Relaxed point defects in Cd5SeS4 (R3m)

Each is one defect in a periodic cell, named by the atoms that it adds and removes. Nearby atoms may have rearranged, and its site needn't be the most stable one. Unless it was free, the lattice is the bulk crystal's, which may come from another functional.

Br in place of one S atom (BrCd80S63Se16, charge +1), relaxed in r2SCAN:
160
Lattice="-16.7625 0 0 -8.3812 -14.5167 0 -8.3812 4.8389 17.1261" pbc="T T T"
Cd -20.965 -14.512 0.012
Cd -16.765 -14.494 0.032
Cd -12.57 -14.512 0.007
Cd -23.048 -10.896 0.007
Cd -18.859 -10.883 0.006
Cd -14.674 -10.892 0.005
Cd -10.481 -10.901 0.013
Cd -20.933 -7.272 0.031
Cd -16.758 -7.263 0.006
Cd -12.593 -7.271 0.031
Cd -8.382 -7.307 0.032
Cd -18.848 -3.626 0.012
Cd -14.676 -3.63 0.006
Cd -10.517 -3.605 0.031
Cd -6.246 -3.606 0.032
Cd -16.765 -0.002 0.006
S -23.051 -10.887 2.542
S -18.86 -10.887 2.54
S -14.668 -10.89 2.54
S -10.475 -10.888 2.546
S -16.761 -7.258 2.54
S -18.86 -3.627 2.546
S -14.666 -3.629 2.541
S -16.764 -0.001 2.543
S -12.575 -0.003 2.546
S -4.192 -0.002 2.542
S -20.954 -7.258 2.558
S -12.571 -7.258 2.558
S -8.382 -7.258 2.554
S -10.476 -3.63 2.554
S -6.287 -3.63 2.554
S -8.382 -0.001 2.559
Cd -25.144 -12.1 3.361
Cd -20.955 -12.097 3.356
Cd -16.766 -12.093 3.365
Cd -12.574 -12.098 3.357
Cd -23.047 -8.473 3.374
Cd -18.854 -8.47 3.365
Cd -14.672 -8.473 3.364
Cd -10.48 -8.473 3.374
Cd -20.949 -4.839 3.375
Cd -16.763 -4.84 3.356
Cd -12.578 -4.839 3.373
Cd -8.382 -4.84 3.385
Cd -18.859 -1.208 3.362
Cd -14.672 -1.211 3.361
Cd -10.481 -1.206 3.375
Cd -6.285 -1.206 3.374
S -25.144 -12.098 5.915
S -20.942 -12.091 5.903
S -16.765 -12.095 5.91
S -12.586 -12.09 5.904
S -23.047 -8.466 5.918
S -18.857 -8.469 5.91
S -14.67 -8.47 5.909
S -10.479 -8.465 5.918
S -16.765 -4.855 5.903
S -20.957 -4.841 5.919
S -12.572 -4.842 5.917
S -8.383 -4.839 5.927
S -18.86 -1.209 5.915
S -14.67 -1.211 5.915
S -10.476 -1.21 5.919
S -6.292 -1.209 5.918
Cd -25.145 -9.672 6.723
Cd -20.951 -9.674 6.727
Cd -16.764 -9.679 6.728
Cd -12.577 -9.674 6.728
Cd -18.863 -6.055 6.728
Cd -14.668 -6.055 6.727
Cd -23.052 -6.049 6.744
Cd -10.479 -6.048 6.743
Cd -20.962 -2.422 6.723
Cd -16.766 -2.44 6.697
Cd -12.57 -2.424 6.725
Cd -8.384 -2.421 6.743
Cd -18.876 1.22 6.698
Cd -14.652 1.217 6.697
Cd -10.473 1.209 6.729
Cd -6.294 1.211 6.727
S -25.141 -9.667 9.274
S -20.947 -9.68 9.278
S -16.763 -9.679 9.275
S -12.577 -9.678 9.279
S -23.051 -6.051 9.291
S -18.859 -6.055 9.28
S -14.672 -6.056 9.278
S -10.48 -6.048 9.29
S -16.767 -2.452 9.269
S -20.966 -2.424 9.273
S -12.566 -2.429 9.275
S -8.381 -2.42 9.29
S -18.884 1.227 9.269
S -14.64 1.22 9.269
S -10.474 1.212 9.28
S -6.29 1.215 9.278
Cd -16.764 -0.003 9.81
Cd -27.236 -10.856 10.08
Cd -23.049 -10.863 10.077
Cd -18.852 -10.887 10.098
Cd -14.674 -10.884 10.097
Cd -25.148 -7.251 10.109
Cd -20.958 -7.26 10.098
Cd -16.767 -7.268 10.098
Cd -12.572 -7.259 10.097
Cd -23.058 -3.637 10.109
Cd -18.89 -3.645 10.08
Cd -14.645 -3.646 10.078
Cd -10.47 -3.634 10.109
Cd -20.978 -0.015 10.076
Cd -12.547 -0.02 10.082
Cd -8.381 -0.004 10.097
S -27.273 -10.861 12.639
S -23.014 -10.873 12.636
S -18.851 -10.892 12.646
S -14.671 -10.88 12.645
S -20.944 -7.27 12.644
S -16.774 -7.265 12.645
S -12.593 -7.263 12.642
S -18.867 -3.668 12.639
S -14.675 -3.667 12.636
S -20.986 0.023 12.635
S -12.537 0.012 12.64
S -8.379 0.014 12.643
S -25.148 -7.264 12.656
S -23.049 -3.631 12.656
S -10.48 -3.629 12.656
Br -16.763 0.001 12.658
Cd -18.86 -8.48 13.481
Cd -14.682 -8.468 13.481
Cd -27.264 -8.43 13.489
Cd -23.041 -8.442 13.479
Cd -20.978 -4.875 13.488
Cd -16.774 -4.87 13.493
Cd -12.557 -4.863 13.479
Cd -25.146 -4.842 13.48
Cd -23.08 -1.217 13.478
Cd -10.437 -1.215 13.487
Cd -20.978 2.439 13.492
Cd -12.545 2.426 13.493
Cd -8.377 2.424 13.481
Cd -19.127 -1.361 13.587
Cd -14.403 -1.366 13.589
Cd -16.764 2.731 13.587
Se -31.434 -8.469 16.124
Se -27.243 -8.472 16.128
Se -23.051 -8.476 16.122
Se -18.858 -8.471 16.124
Se -16.766 -4.853 16.124
Se -29.341 -4.835 16.122
Se -25.145 -4.84 16.126
Se -20.95 -4.839 16.128
Se -27.241 -1.207 16.127
Se -23.042 -1.208 16.121
Se -25.143 2.422 16.124
Se -20.963 2.427 16.123
Se -12.56 2.424 16.124
Se -18.851 -1.205 16.169
Se -14.673 -1.207 16.171
Se -16.762 2.413 16.168

Br in place of one S atom (BrCd35S27Se7, charge -1), relaxed in HSE06:
70
Lattice="-8.3812 -7.2584 0 2.0953 -10.8876 0 0 -2.4195 17.1261" pbc="T T T"
Cd -4.154 -14.497 0.006
Cd -6.269 -10.885 0.011
Cd -2.101 -10.884 0.011
Cd -4.191 -7.274 0.008
Cd -0.025 -7.243 0.004
Cd -2.089 -3.633 -0.001
Cd 0.001 -0.034 0.012
S -4.188 -14.51 2.545
S -6.286 -10.882 2.549
S -2.099 -10.887 2.549
S -4.193 -7.256 2.546
S -0.004 -7.259 2.543
S -2.091 -3.622 2.538
S -6.288 -18.145 2.55
Cd -6.284 -15.723 3.341
Cd -2.099 -8.467 3.346
Cd -4.184 -4.834 3.336
Cd 0.001 -4.841 3.339
Cd -4.192 -12.095 3.354
Cd -0.001 -12.096 3.353
Cd -6.286 -8.466 3.354
S -6.284 -15.73 5.881
S -4.191 -12.097 5.888
S 0.005 -12.093 5.889
S -6.29 -8.465 5.891
S -2.108 -8.465 5.88
S 0.003 -4.853 5.874
S -4.178 -4.828 5.872
Cd -4.168 -16.924 6.684
Cd -6.281 -13.314 6.706
Cd -2.091 -13.301 6.706
Cd -4.196 -9.681 6.709
Cd -0.012 -9.667 6.689
Cd -2.093 -6.05 6.709
Cd 0.002 -2.443 6.687
S -4.161 -16.924 9.227
S -6.284 -13.307 9.236
S -2.099 -13.308 9.236
S -4.191 -9.683 9.239
S -0.022 -9.661 9.231
S -2.095 -6.051 9.236
S -0.005 -2.454 9.23
Cd -6.281 -18.152 9.793
Cd -4.195 -14.509 10.071
Cd -6.271 -10.893 10.075
Cd -2.099 -10.903 10.071
Cd -4.173 -7.277 10.071
Cd 0.007 -7.241 10.071
Cd -2.116 -3.641 10.071
Br -6.289 -18.14 12.625
S -4.159 -14.513 12.617
S -6.313 -10.923 12.62
S -2.13 -10.857 12.617
S -4.175 -7.246 12.617
S -0.019 -7.242 12.618
S -2.107 -3.64 12.616
Cd -4.199 -12.101 13.444
Cd -2.089 -15.741 13.47
Cd -2.086 -8.455 13.468
Cd -0.031 -4.836 13.474
Cd -6.282 -15.457 13.561
Cd -0.241 -12.215 13.56
Cd -6.044 -8.618 13.569
Se -2.08 -15.712 16.129
Se -4.188 -12.1 16.117
Se -2.114 -8.465 16.13
Se 0.007 -4.855 16.133
Se -6.283 -15.736 16.17
Se 0.007 -12.09 16.17
Se -6.297 -8.458 16.176
